Relaxed structures: Pm-3m NdHg(110) on P4/nmm LaOCl(001)

5 cells of NdHg(110) on 6 of LaOCl(001), with [1-1-2] along [120]; the film is strained by +2.3% and −3.5% in the plane and +1.6% along its normal. The learned potential PET-MAD placed the film on the substrate, for up to three pairs of terminations. DFT then relaxed up to 6 Å on each side of the interface, with the rest of the substrate held and the rest of the film rigid, and the same atoms of each slab alone.

The interface (36 Cl, 25 Hg, 36 La, 25 Nd and 36 O atoms), relaxed in r2SCAN+rVV10:
158
Lattice="4.0991 8.1982 0 -8.1982 8.1982 0 0 0 48" pbc="T T F"
Cl -2.051 4.102 7.414
Cl 2.048 4.102 7.414
Cl -6.151 8.201 7.414
Cl -2.051 8.201 7.414
Cl 2.048 8.201 7.414
Cl -2.051 12.3 7.414
La 0.003 2.049 8.827
La -4.096 6.148 8.827
La 0.003 6.148 8.827
La -4.096 10.247 8.827
La 0.003 10.247 8.827
La -4.096 14.347 8.827
O -2.045 2.05 10.039
O -4.094 4.1 10.042
O 0.005 4.1 10.042
O -6.144 6.149 10.039
O -2.045 6.149 10.039
O 2.054 6.149 10.039
O -8.193 8.199 10.042
O -4.094 8.199 10.042
O 0.005 8.199 10.042
O -6.144 10.248 10.039
O -2.045 10.248 10.039
O -4.094 12.298 10.042
La -2.047 4.101 11.249
La -6.146 8.2 11.249
La -2.047 8.2 11.249
La 2.052 8.2 11.249
La -6.146 12.299 11.249
La -2.047 12.299 11.249
Cl 0 2.05 12.602
Cl -4.099 6.149 12.602
Cl 0 6.149 12.602
Cl -4.099 10.248 12.602
Cl 0 10.248 12.602
Cl -4.099 14.347 12.602
Cl -2.05 4.099 14.405
Cl 2.05 4.099 14.405
Cl -6.149 8.198 14.405
Cl -2.05 8.198 14.405
Cl 2.05 8.198 14.405
Cl -2.05 12.297 14.405
La 0 2.05 15.736
La -4.099 6.149 15.736
La 0 6.149 15.736
La -4.099 10.248 15.736
La 0 10.248 15.736
La -4.099 14.347 15.736
O 0 0 16.948
O -2.05 2.05 16.948
O -4.099 4.099 16.948
O 0 4.099 16.948
O -6.149 6.149 16.948
O -2.05 6.149 16.948
O 2.05 6.149 16.948
O -4.099 8.198 16.948
O 0 8.198 16.948
O -6.149 10.248 16.948
O -2.05 10.248 16.948
O -4.099 12.297 16.948
La -2.05 4.099 18.16
La 2.05 4.099 18.16
La -6.149 8.198 18.16
La -2.05 8.198 18.16
La 2.05 8.198 18.16
La -2.05 12.297 18.16
Cl 0 2.05 19.491
Cl -4.099 6.149 19.491
Cl 0 6.149 19.491
Cl -4.099 10.248 19.491
Cl 0 10.248 19.491
Cl -4.099 14.347 19.491
Cl -2.05 4.099 21.294
Cl 2.05 4.099 21.294
Cl -6.149 8.198 21.294
Cl -2.05 8.198 21.294
Cl 2.05 8.198 21.294
Cl -2.05 12.297 21.294
La -0.024 2.047 22.611
La -4.074 10.248 22.61
La -4.107 6.149 22.65
La 0.009 6.146 22.65
La 0.001 10.246 22.657
La -4.098 14.346 22.651
O -0.003 4.096 23.8
O -4.095 8.198 23.8
O -6.148 10.246 23.793
O 2.035 10.239 23.831
O -2.033 10.254 23.831
O -4.113 4.131 23.893
O -2.049 6.147 23.913
O 2.063 6.139 23.886
O 0.015 8.164 23.893
O 4.071 8.2 23.862
O -4.07 12.293 23.861
O -2.061 14.354 23.886
La -6.157 8.248 25.034
La -6.138 12.243 25.033
La -2.038 4.083 25.067
La -2.059 8.212 25.067
La 2.057 8.195 25.11
La -2.056 12.297 25.109
Cl -0.088 2.156 26.339
Cl -4.008 10.136 26.34
Cl 0.001 10.246 26.281
Cl 0.241 5.693 26.621
Cl -4.337 6.596 26.621
Cl -4.097 14.344 26.559
Nd -0.626 3.695 28.96
Nd -3.465 8.583 28.96
Nd 2.425 5.47 29.087
Nd -6.517 6.811 29.086
Nd 0.003 10.24 29.117
Hg 2.835 8.649 29.22
Hg -6.144 10.24 29.204
Hg -2.83 11.832 29.221
Hg -3.441 5.136 29.279
Hg -0.648 7.146 29.28
Hg -2.348 2.879 31.654
Hg -1.742 9.401 31.655
Hg -4.094 14.336 31.749
Nd 0.418 1.187 31.811
Hg 0.831 4.419 31.754
Hg -4.921 7.86 31.754
Nd -4.509 11.091 31.812
Nd -2.044 6.14 31.863
Nd 1.218 7.762 31.859
Nd -1.208 12.716 31.858
Nd -0.816 3.681 34.472
Hg -3.685 5.321 34.472
Nd 2.463 5.321 34.472
Nd -6.555 6.96 34.472
Hg -0.406 6.961 34.472
Nd -3.276 8.6 34.472
Hg 2.873 8.6 34.472
Hg -6.145 10.24 34.472
Nd 0.004 10.24 34.472
Hg -2.866 11.88 34.472
Nd 0.412 1.219 37.264
Nd -2.047 6.137 37.264
Nd 1.232 7.777 37.264
Nd -4.507 11.056 37.264
Nd -1.228 12.696 37.264
Hg -2.451 2.865 37.432
Hg 0.828 4.504 37.432
Hg -4.91 7.784 37.432
Hg -1.631 9.423 37.432
Hg -4.09 14.342 37.432
Hg -3.686 5.302 40.064
Hg -0.407 6.941 40.064
Hg 2.872 8.581 40.064
Hg -6.146 10.22 40.064
Hg -2.866 11.86 40.064
Nd -0.816 3.661 40.203
Nd 2.464 5.301 40.203
Nd -6.554 6.94 40.203
Nd -3.275 8.58 40.203
Nd 0.004 10.22 40.203

The strained slab of Pm-3m NdHg(110) alone (25 Hg and 25 Nd atoms), relaxed in r2SCAN+rVV10:
50
Lattice="4.0991 8.1982 0 -8.1982 8.1982 0 0 0 25.6" pbc="T T F"
Nd -0.82 3.683 7.489
Hg -3.689 5.323 7.485
Nd 2.459 5.322 7.49
Nd -6.559 6.961 7.489
Hg -0.411 6.962 7.485
Nd -3.28 8.602 7.489
Hg 2.869 8.602 7.485
Hg -6.149 10.242 7.485
Nd 0 10.241 7.49
Hg -2.87 11.881 7.485
Hg -2.46 2.866 10.049
Hg 0.817 4.506 10.05
Hg -4.921 7.785 10.049
Hg -1.642 9.424 10.05
Hg -4.101 14.343 10.05
Nd 0.409 1.226 10.129
Nd -2.051 6.145 10.129
Nd 1.229 7.785 10.129
Nd -4.51 11.064 10.13
Nd -1.231 12.703 10.129
Nd -0.823 3.689 12.79
Hg -3.692 5.328 12.79
Nd 2.456 5.328 12.79
Nd -6.562 6.968 12.79
Hg -0.413 6.968 12.79
Nd -3.282 8.607 12.79
Hg 2.866 8.608 12.79
Hg -6.152 10.247 12.79
Nd -0.003 10.247 12.79
Hg -2.872 11.887 12.79
Nd 0.405 1.226 15.582
Nd -2.054 6.145 15.582
Nd 1.225 7.784 15.582
Nd -4.514 11.064 15.582
Nd -1.234 12.703 15.582
Hg -2.458 2.872 15.75
Hg 0.822 4.512 15.75
Hg -4.917 7.791 15.75
Hg -1.638 9.431 15.75
Hg -4.097 14.35 15.75
Hg -3.693 5.309 18.382
Hg -0.414 6.949 18.382
Hg 2.866 8.588 18.382
Hg -6.152 10.228 18.382
Hg -2.873 11.867 18.382
Nd -0.823 3.668 18.521
Nd 2.457 5.308 18.521
Nd -6.561 6.948 18.521
Nd -3.282 8.587 18.521
Nd -0.003 10.227 18.521
